Relaxed structures from a DFT study of an adlayer of C6H6 on N/Ti-terminated TiN(100)

They can include metastable forms and reference structures, such as a clean host or a free molecule. Learned potentials proposed many of the starting structures, and made any amorphous part.

A slab (C18H18N48Ti48), relaxed in rev-vdW-DF2 with the first 48 atoms held:
132
Lattice="10.7848 0 0 -4.148 9.9552 0 0 0 25" pbc="T T F"
N 0.01 0 6
Ti 2.084 0.415 6
N 4.158 0.83 6
Ti 6.232 1.244 6
N 8.306 1.659 6
Ti -0.405 2.074 6
N 1.669 2.489 6
Ti 3.743 2.904 6
N 5.817 3.318 6
Ti 7.891 3.733 6
N -0.82 4.148 6
Ti 1.254 4.563 6
N 3.328 4.978 6
Ti 5.402 5.392 6
N 7.476 5.807 6
Ti -1.234 6.222 6
N 0.84 6.637 6
Ti 2.914 7.052 6
N 4.988 7.466 6
Ti 7.062 7.881 6
N -1.649 8.296 6
Ti 0.425 8.711 6
N 2.499 9.126 6
Ti 4.573 9.54 6
Ti 0.01 0 8.115
N 2.084 0.415 8.115
Ti 4.158 0.83 8.115
N 6.232 1.244 8.115
Ti 8.306 1.659 8.115
N -0.405 2.074 8.115
Ti 1.669 2.489 8.115
N 3.743 2.904 8.115
Ti 5.817 3.318 8.115
N 7.891 3.733 8.115
Ti -0.82 4.148 8.115
N 1.254 4.563 8.115
Ti 3.328 4.978 8.115
N 5.402 5.392 8.115
Ti 7.476 5.807 8.115
N -1.234 6.222 8.115
Ti 0.84 6.637 8.115
N 2.914 7.052 8.115
Ti 4.988 7.466 8.115
N 7.062 7.881 8.115
Ti -1.649 8.296 8.115
N 0.425 8.711 8.115
Ti 2.499 9.126 8.115
N 4.573 9.54 8.115
N 0.011 0 10.243
Ti 2.081 0.408 10.232
N 4.158 0.828 10.243
Ti 6.238 1.247 10.229
N 8.307 1.661 10.24
Ti -0.409 2.07 10.232
N 1.668 2.487 10.242
Ti 3.745 2.91 10.219
N 5.819 3.319 10.243
Ti 7.888 3.727 10.232
N -0.82 4.147 10.243
Ti 1.26 4.566 10.229
N 3.329 4.979 10.24
Ti 5.399 5.388 10.232
N 7.475 5.805 10.242
Ti -1.233 6.228 10.219
N 0.841 6.637 10.243
Ti 2.91 7.045 10.232
N 4.988 7.465 10.243
Ti 7.067 7.884 10.229
N -1.649 8.297 10.24
Ti 0.421 8.707 10.232
N 2.497 9.124 10.242
Ti 4.574 9.547 10.219
Ti 0.005 0.002 12.239
Ti 4.154 0.832 12.234
Ti 1.676 2.49 12.241
Ti 5.812 3.32 12.239
Ti -0.823 4.151 12.234
Ti 7.483 5.807 12.241
Ti 0.835 6.639 12.239
Ti 4.984 7.469 12.234
Ti -1.648 8.287 12.25
Ti 2.506 9.126 12.241
Ti 8.308 1.651 12.25
Ti 3.33 4.97 12.25
N 2.086 0.416 12.4
N 6.225 1.247 12.378
N -0.402 2.076 12.392
N 3.746 2.898 12.358
N 7.893 3.734 12.4
N 1.248 4.565 12.378
N 5.405 5.394 12.392
N -1.231 6.216 12.358
N 2.915 7.053 12.4
N 7.055 7.883 12.378
N 0.428 8.712 12.392
N 4.576 9.535 12.357
H 7.906 2.202 14.883
H 2.926 5.516 14.881
H -2.045 8.836 14.879
H 6.207 0.391 15.017
H 1.227 3.706 15.016
H 7.039 7.027 15.014
C 8.203 1.191 15.19
C 3.223 4.506 15.19
C -1.749 7.826 15.189
C 7.245 0.173 15.274
C 2.265 3.488 15.276
C -2.708 6.809 15.274
H -0.502 1.717 15.42
H 5.303 5.03 15.421
H 0.331 8.35 15.421
C 9.538 0.922 15.502
C 4.557 4.237 15.504
C -0.415 7.556 15.505
H 1.898 1.408 15.737
C 2.643 2.204 15.673
H 7.708 4.73 15.737
C 8.454 5.525 15.674
H 2.732 8.047 15.732
C 3.477 8.844 15.669
C 4.933 2.954 15.91
C -0.04 6.274 15.912
C 5.767 9.594 15.905
C 3.977 1.938 15.993
C -0.997 5.258 15.995
C 4.811 8.577 15.986
H 5.971 2.745 16.177
H 0.997 6.064 16.18
H 6.805 9.385 16.17
H 4.268 0.939 16.326
H -0.708 4.259 16.329
H 5.103 7.578 16.317

A slab (C18H18N48Ti48), relaxed in rev-vdW-DF2 with the first 48 atoms held:
132
Lattice="10.7848 0 0 -4.148 9.9552 0 0 0 25" pbc="T T F"
N 0.01 0 6
Ti 2.084 0.415 6
N 4.158 0.83 6
Ti 6.232 1.244 6
N 8.306 1.659 6
Ti -0.405 2.074 6
N 1.669 2.489 6
Ti 3.743 2.904 6
N 5.817 3.318 6
Ti 7.891 3.733 6
N -0.82 4.148 6
Ti 1.254 4.563 6
N 3.328 4.978 6
Ti 5.402 5.392 6
N 7.476 5.807 6
Ti -1.234 6.222 6
N 0.84 6.637 6
Ti 2.914 7.052 6
N 4.988 7.466 6
Ti 7.062 7.881 6
N -1.649 8.296 6
Ti 0.425 8.711 6
N 2.499 9.126 6
Ti 4.573 9.54 6
Ti 0.01 0 8.115
N 2.084 0.415 8.115
Ti 4.158 0.83 8.115
N 6.232 1.244 8.115
Ti 8.306 1.659 8.115
N -0.405 2.074 8.115
Ti 1.669 2.489 8.115
N 3.743 2.904 8.115
Ti 5.817 3.318 8.115
N 7.891 3.733 8.115
Ti -0.82 4.148 8.115
N 1.254 4.563 8.115
Ti 3.328 4.978 8.115
N 5.402 5.392 8.115
Ti 7.476 5.807 8.115
N -1.234 6.222 8.115
Ti 0.84 6.637 8.115
N 2.914 7.052 8.115
Ti 4.988 7.466 8.115
N 7.062 7.881 8.115
Ti -1.649 8.296 8.115
N 0.425 8.711 8.115
Ti 2.499 9.126 8.115
N 4.573 9.54 8.115
N 0.01 -0.001 10.242
Ti 2.089 0.418 10.228
N 4.159 0.832 10.24
Ti 6.228 1.242 10.231
N 8.304 1.658 10.242
Ti -0.404 2.08 10.219
N 1.67 2.49 10.243
Ti 3.741 2.899 10.232
N 5.817 3.318 10.242
Ti 7.896 3.736 10.228
N -0.819 4.15 10.24
Ti 1.251 4.56 10.231
N 3.327 4.976 10.242
Ti 5.403 5.398 10.219
N 7.478 5.808 10.242
Ti -1.237 6.217 10.232
N 0.84 6.636 10.243
Ti 2.919 7.054 10.228
N 4.988 7.469 10.241
Ti 7.058 7.878 10.232
N -1.651 8.294 10.242
Ti 0.425 8.717 10.219
N 2.5 9.127 10.243
Ti 4.57 9.535 10.232
Ti 0.006 0.004 12.233
Ti 8.312 1.661 12.24
Ti 1.664 2.492 12.239
Ti 5.814 3.322 12.233
Ti 3.335 4.979 12.242
Ti 7.471 5.81 12.239
Ti 0.836 6.64 12.233
Ti -1.642 8.298 12.241
Ti 2.494 9.129 12.238
Ti 4.159 0.822 12.25
Ti -0.818 4.141 12.25
Ti 4.989 7.458 12.252
N 2.077 0.419 12.376
N 6.235 1.247 12.393
N -0.402 2.07 12.359
N 3.744 2.905 12.399
N 7.884 3.737 12.377
N 1.257 4.566 12.392
N 5.405 5.388 12.357
N -1.233 6.224 12.4
N 2.906 7.056 12.375
N 7.065 7.884 12.391
N 0.428 8.706 12.359
N 4.574 9.543 12.399
H 3.763 1.421 14.874
H -1.203 4.733 14.873
H 4.512 8.077 14.916
H 7.881 2.922 14.991
H 2.831 6.248 15.03
H -2.11 9.588 14.978
C 4.041 0.408 15.191
C -0.911 3.725 15.192
C 4.824 7.062 15.185
C 8.915 2.706 15.268
C 3.876 6.032 15.257
C -1.08 9.357 15.258
H 6.903 7.598 15.396
C 5.364 0.122 15.536
H 6.121 0.907 15.47
C 0.418 3.458 15.527
H 1.164 4.252 15.451
C 6.167 6.795 15.464
C 4.275 4.74 15.604
H 8.542 0.629 15.732
C 9.288 1.425 15.677
H 3.539 3.934 15.657
H -1.483 7.282 15.709
C -0.726 8.069 15.663
C 6.563 5.503 15.819
C 0.79 2.178 15.945
C 5.618 4.476 15.887
C -0.167 1.161 16.017
C 0.597 7.787 16.015
C 1.566 8.792 15.956
H 7.608 5.296 16.062
H 1.824 1.97 16.227
H 5.924 3.469 16.183
H 2.594 8.572 16.249
H 0.12 0.164 16.359
H 0.868 6.785 16.356

A slab (C18H18N48Ti48), relaxed in rev-vdW-DF2 with the first 48 atoms held:
132
Lattice="10.7848 0 0 -4.148 9.9552 0 0 0 25" pbc="T T F"
N 0.01 0 6
Ti 2.084 0.415 6
N 4.158 0.83 6
Ti 6.232 1.244 6
N 8.306 1.659 6
Ti -0.405 2.074 6
N 1.669 2.489 6
Ti 3.743 2.904 6
N 5.817 3.318 6
Ti 7.891 3.733 6
N -0.82 4.148 6
Ti 1.254 4.563 6
N 3.328 4.978 6
Ti 5.402 5.392 6
N 7.476 5.807 6
Ti -1.234 6.222 6
N 0.84 6.637 6
Ti 2.914 7.052 6
N 4.988 7.466 6
Ti 7.062 7.881 6
N -1.649 8.296 6
Ti 0.425 8.711 6
N 2.499 9.126 6
Ti 4.573 9.54 6
Ti 0.01 0 8.115
N 2.084 0.415 8.115
Ti 4.158 0.83 8.115
N 6.232 1.244 8.115
Ti 8.306 1.659 8.115
N -0.405 2.074 8.115
Ti 1.669 2.489 8.115
N 3.743 2.904 8.115
Ti 5.817 3.318 8.115
N 7.891 3.733 8.115
Ti -0.82 4.148 8.115
N 1.254 4.563 8.115
Ti 3.328 4.978 8.115
N 5.402 5.392 8.115
Ti 7.476 5.807 8.115
N -1.234 6.222 8.115
Ti 0.84 6.637 8.115
N 2.914 7.052 8.115
Ti 4.988 7.466 8.115
N 7.062 7.881 8.115
Ti -1.649 8.296 8.115
N 0.425 8.711 8.115
Ti 2.499 9.126 8.115
N 4.573 9.54 8.115
N 0.011 0.002 10.24
Ti 2.08 0.41 10.232
N 4.156 0.828 10.242
Ti 6.233 1.251 10.219
N 8.307 1.659 10.242
Ti -0.408 2.067 10.232
N 1.669 2.487 10.243
Ti 3.749 2.907 10.228
N 5.818 3.32 10.24
Ti 7.887 3.729 10.232
N -0.821 4.146 10.242
Ti 1.256 4.569 10.219
N 3.33 4.978 10.242
Ti 5.399 5.386 10.232
N 7.476 5.806 10.243
Ti -1.229 6.225 10.229
N 0.84 6.638 10.24
Ti 2.91 7.047 10.232
N 4.986 7.464 10.242
Ti 7.063 7.888 10.219
N -1.648 8.296 10.242
Ti 0.421 8.704 10.232
N 2.499 9.124 10.243
Ti 4.579 9.543 10.228
Ti 4.165 0.83 12.241
Ti 8.301 1.661 12.239
Ti 1.666 2.491 12.233
Ti 5.819 3.31 12.25
Ti -0.813 4.149 12.241
Ti 3.324 4.979 12.239
Ti 7.473 5.81 12.234
Ti 0.841 6.629 12.25
Ti 4.994 7.467 12.242
Ti -1.654 8.298 12.239
Ti 2.495 9.128 12.233
Ti -4.137 9.947 12.251
N 2.087 0.417 12.392
N 6.235 1.239 12.358
N -0.404 2.076 12.4
N 3.736 2.906 12.377
N 7.894 3.735 12.393
N 1.257 4.557 12.358
N 5.404 5.393 12.4
N -1.241 6.224 12.378
N 2.916 7.053 12.393
N 7.064 7.876 12.357
N 0.426 8.712 12.4
N 4.565 9.543 12.376
H 10.349 0.561 14.903
H 5.385 3.855 14.884
H 0.438 7.163 14.876
H 3.683 2.047 15.002
H -1.265 5.354 14.993
H 4.506 8.699 15.019
C 5.679 2.845 15.194
C 0.729 6.154 15.194
C 6.503 9.501 15.185
C 4.719 1.828 15.269
C -0.232 5.137 15.27
C 5.548 8.479 15.259
H 1.948 0.069 15.404
H 7.757 3.367 15.447
C 7.009 2.574 15.521
C 2.058 5.885 15.531
H 2.804 6.679 15.457
C -2.943 9.227 15.477
C 5.933 7.187 15.622
C 5.092 0.543 15.667
H -0.608 3.06 15.733
C 0.139 3.855 15.679
H 5.191 6.388 15.676
H 0.198 9.703 15.721
C -2.56 7.936 15.849
C 7.381 1.29 15.929
C 2.426 4.604 15.949
C 7.272 6.916 15.92
C 6.423 0.275 15.999
C 1.468 3.589 16.02
H -1.519 7.724 16.1
H 8.416 1.081 16.206
H 3.46 4.396 16.233
H 7.568 5.911 16.227
H 2.562 9.23 16.333
H 1.754 2.591 16.362

A slab (C18H18N48Ti48), relaxed in rev-vdW-DF2 with the first 48 atoms held:
132
Lattice="10.7848 0 0 -4.148 9.9552 0 0 0 25" pbc="T T F"
N 0.01 0 6
Ti 2.084 0.415 6
N 4.158 0.83 6
Ti 6.232 1.244 6
N 8.306 1.659 6
Ti -0.405 2.074 6
N 1.669 2.489 6
Ti 3.743 2.904 6
N 5.817 3.318 6
Ti 7.891 3.733 6
N -0.82 4.148 6
Ti 1.254 4.563 6
N 3.328 4.978 6
Ti 5.402 5.392 6
N 7.476 5.807 6
Ti -1.234 6.222 6
N 0.84 6.637 6
Ti 2.914 7.052 6
N 4.988 7.466 6
Ti 7.062 7.881 6
N -1.649 8.296 6
Ti 0.425 8.711 6
N 2.499 9.126 6
Ti 4.573 9.54 6
Ti 0.01 0 8.115
N 2.084 0.415 8.115
Ti 4.158 0.83 8.115
N 6.232 1.244 8.115
Ti 8.306 1.659 8.115
N -0.405 2.074 8.115
Ti 1.669 2.489 8.115
N 3.743 2.904 8.115
Ti 5.817 3.318 8.115
N 7.891 3.733 8.115
Ti -0.82 4.148 8.115
N 1.254 4.563 8.115
Ti 3.328 4.978 8.115
N 5.402 5.392 8.115
Ti 7.476 5.807 8.115
N -1.234 6.222 8.115
Ti 0.84 6.637 8.115
N 2.914 7.052 8.115
Ti 4.988 7.466 8.115
N 7.062 7.881 8.115
Ti -1.649 8.296 8.115
N 0.425 8.711 8.115
Ti 2.499 9.126 8.115
N 4.573 9.54 8.115
N 0.011 0.001 10.242
Ti 2.081 0.41 10.232
N 4.157 0.828 10.243
Ti 6.237 1.246 10.228
N 8.306 1.661 10.24
Ti -0.408 2.071 10.232
N 1.667 2.487 10.242
Ti 3.743 2.909 10.22
N 5.818 3.319 10.242
Ti 7.888 3.728 10.232
N -0.82 4.147 10.243
Ti 1.259 4.565 10.228
N 3.328 4.979 10.24
Ti 5.399 5.39 10.232
N 7.474 5.805 10.242
Ti -1.235 6.227 10.22
N 0.84 6.637 10.242
Ti 2.91 7.046 10.232
N 4.987 7.465 10.243
Ti 7.066 7.883 10.228
N -1.649 8.298 10.24
Ti 0.421 8.708 10.232
N 2.496 9.124 10.242
Ti 4.572 9.546 10.22
Ti 0.004 0.002 12.237
Ti 4.153 0.832 12.234
Ti 8.306 1.651 12.25
Ti 1.675 2.49 12.243
Ti 5.811 3.321 12.237
Ti -0.824 4.151 12.233
Ti 3.328 4.97 12.25
Ti 7.482 5.809 12.243
Ti 0.834 6.639 12.237
Ti 4.983 7.469 12.233
Ti -1.649 8.288 12.25
Ti 2.504 9.127 12.243
N 2.084 0.416 12.399
N 6.223 1.248 12.375
N -0.403 2.076 12.394
N 3.745 2.899 12.359
N 7.891 3.734 12.399
N 1.246 4.566 12.375
N 5.404 5.394 12.394
N -1.233 6.217 12.359
N 2.913 7.053 12.4
N 7.053 7.885 12.375
N 0.426 8.713 12.394
N 4.575 9.535 12.359
H 7.808 2.204 14.877
H 2.826 5.522 14.887
H -2.145 8.841 14.888
H 6.116 0.386 15.005
H 1.133 3.704 15.003
H 6.941 7.029 15.004
C 8.108 1.196 15.189
C 3.126 4.513 15.192
C -1.849 7.831 15.193
C 7.154 0.173 15.269
C 2.171 3.489 15.266
C -2.807 6.811 15.266
H -0.602 1.731 15.434
H 5.201 5.045 15.441
H 0.228 8.356 15.443
C 9.441 0.934 15.512
C 4.459 4.248 15.514
C -0.517 7.561 15.514
H 1.811 1.406 15.711
C 2.552 2.206 15.657
H 7.61 4.728 15.71
C 8.355 5.525 15.657
H 2.646 8.048 15.73
C 3.388 8.848 15.669
C 4.838 2.964 15.915
C -0.142 6.276 15.915
C 5.673 9.608 15.921
C 3.886 1.943 15.985
C -1.097 5.258 15.984
C 4.721 8.588 15.998
H 5.875 2.758 16.188
H 0.894 6.066 16.188
H 6.71 9.404 16.195
H 4.179 0.944 16.314
H -0.808 4.257 16.312
H 5.015 7.591 16.335

A slab (C24H24N48Ti48), relaxed in rev-vdW-DF2 with the first 48 atoms held:
144
Lattice="10.7848 0 0 -4.148 9.9552 0 0 0 25" pbc="T T F"
N 0.01 0 6
Ti 2.084 0.415 6
N 4.158 0.83 6
Ti 6.232 1.244 6
N 8.306 1.659 6
Ti -0.405 2.074 6
N 1.669 2.489 6
Ti 3.743 2.904 6
N 5.817 3.318 6
Ti 7.891 3.733 6
N -0.82 4.148 6
Ti 1.254 4.563 6
N 3.328 4.978 6
Ti 5.402 5.392 6
N 7.476 5.807 6
Ti -1.234 6.222 6
N 0.84 6.637 6
Ti 2.914 7.052 6
N 4.988 7.466 6
Ti 7.062 7.881 6
N -1.649 8.296 6
Ti 0.425 8.711 6
N 2.499 9.126 6
Ti 4.573 9.54 6
Ti 0.01 0 8.115
N 2.084 0.415 8.115
Ti 4.158 0.83 8.115
N 6.232 1.244 8.115
Ti 8.306 1.659 8.115
N -0.405 2.074 8.115
Ti 1.669 2.489 8.115
N 3.743 2.904 8.115
Ti 5.817 3.318 8.115
N 7.891 3.733 8.115
Ti -0.82 4.148 8.115
N 1.254 4.563 8.115
Ti 3.328 4.978 8.115
N 5.402 5.392 8.115
Ti 7.476 5.807 8.115
N -1.234 6.222 8.115
Ti 0.84 6.637 8.115
N 2.914 7.052 8.115
Ti 4.988 7.466 8.115
N 7.062 7.881 8.115
Ti -1.649 8.296 8.115
N 0.425 8.711 8.115
Ti 2.499 9.126 8.115
N 4.573 9.54 8.115
Ti 2.079 0.411 10.225
N 4.159 0.83 10.241
Ti 6.24 1.252 10.229
N 8.306 1.657 10.24
Ti -0.411 2.069 10.23
N 1.669 2.49 10.242
Ti 3.747 2.91 10.227
N 5.816 3.317 10.241
Ti 7.888 3.726 10.218
N -0.818 4.149 10.242
Ti 1.255 4.57 10.231
N 3.328 4.978 10.241
Ti 5.399 5.385 10.228
N 7.477 5.808 10.241
Ti -1.228 6.227 10.231
N 0.84 6.636 10.241
Ti 2.908 7.045 10.227
N 4.987 7.467 10.245
Ti 7.066 7.884 10.226
N -1.65 8.296 10.243
Ti 0.422 8.702 10.221
N 2.5 9.126 10.243
Ti 4.575 9.549 10.231
N -4.139 9.954 10.243
Ti 4.16 0.826 12.229
Ti 1.668 2.491 12.238
Ti 5.827 3.32 12.247
Ti -0.825 4.145 12.239
Ti 3.326 4.976 12.236
Ti 7.475 5.802 12.234
Ti 4.987 7.466 12.237
Ti -1.644 8.297 12.245
Ti 2.495 9.121 12.236
Ti -4.137 9.951 12.236
Ti 8.304 1.673 12.258
N 7.891 3.739 12.344
Ti 0.839 6.644 12.254
N 2.086 0.416 12.395
N 6.224 1.236 12.364
N -0.398 2.073 12.379
N 3.743 2.901 12.389
N 1.255 4.561 12.394
N 5.402 5.394 12.398
N -1.24 6.216 12.376
N 2.917 7.052 12.386
N 7.06 7.88 12.403
N 0.427 8.719 12.361
N 4.574 9.536 12.404
H 2.395 1.699 14.811
H 0.903 5.987 14.819
H 7.72 0.815 14.884
H 3.579 3.876 14.852
H -1.429 6.846 14.952
C 7.764 1.888 15.082
H 9.926 1.962 15.126
H 5.609 2.114 15.126
C 8.998 2.525 15.231
C 6.573 2.62 15.222
C 0.707 7.001 15.192
H 5.489 9.448 15.249
C -0.606 7.473 15.294
H 5.999 7.032 15.35
C 9.052 3.892 15.532
C 6.629 3.983 15.506
H 2.799 7.448 15.517
C 2.239 2.392 15.647
H 5.704 4.551 15.615
C 1.771 7.808 15.604
C 2.909 3.617 15.678
H -0.765 4.376 15.689
C 7.868 4.617 15.668
C -0.857 8.747 15.808
H 7.905 5.675 15.934
H -1.886 9.107 15.887
C 1.518 9.076 16.131
C 5.446 8.93 16.213
C 0.206 9.548 16.231
C 5.726 7.564 16.268
H 2.347 9.691 16.483
H 4.158 0.582 16.651
H 0.885 1.067 16.692
C 1.396 2.033 16.701
C 2.73 4.486 16.755
H 3.255 5.443 16.783
H 9.027 0.734 17.334
C 5.1 9.621 17.377
H 5.879 5.821 17.543
C 5.657 6.888 17.489
C 1.207 2.907 17.773
C 1.872 4.135 17.799
H 0.54 2.627 18.592
H 1.722 4.822 18.634
C 5.026 8.943 18.595
C 5.304 7.577 18.651
H 4.75 9.483 19.503
H 5.248 7.045 19.603
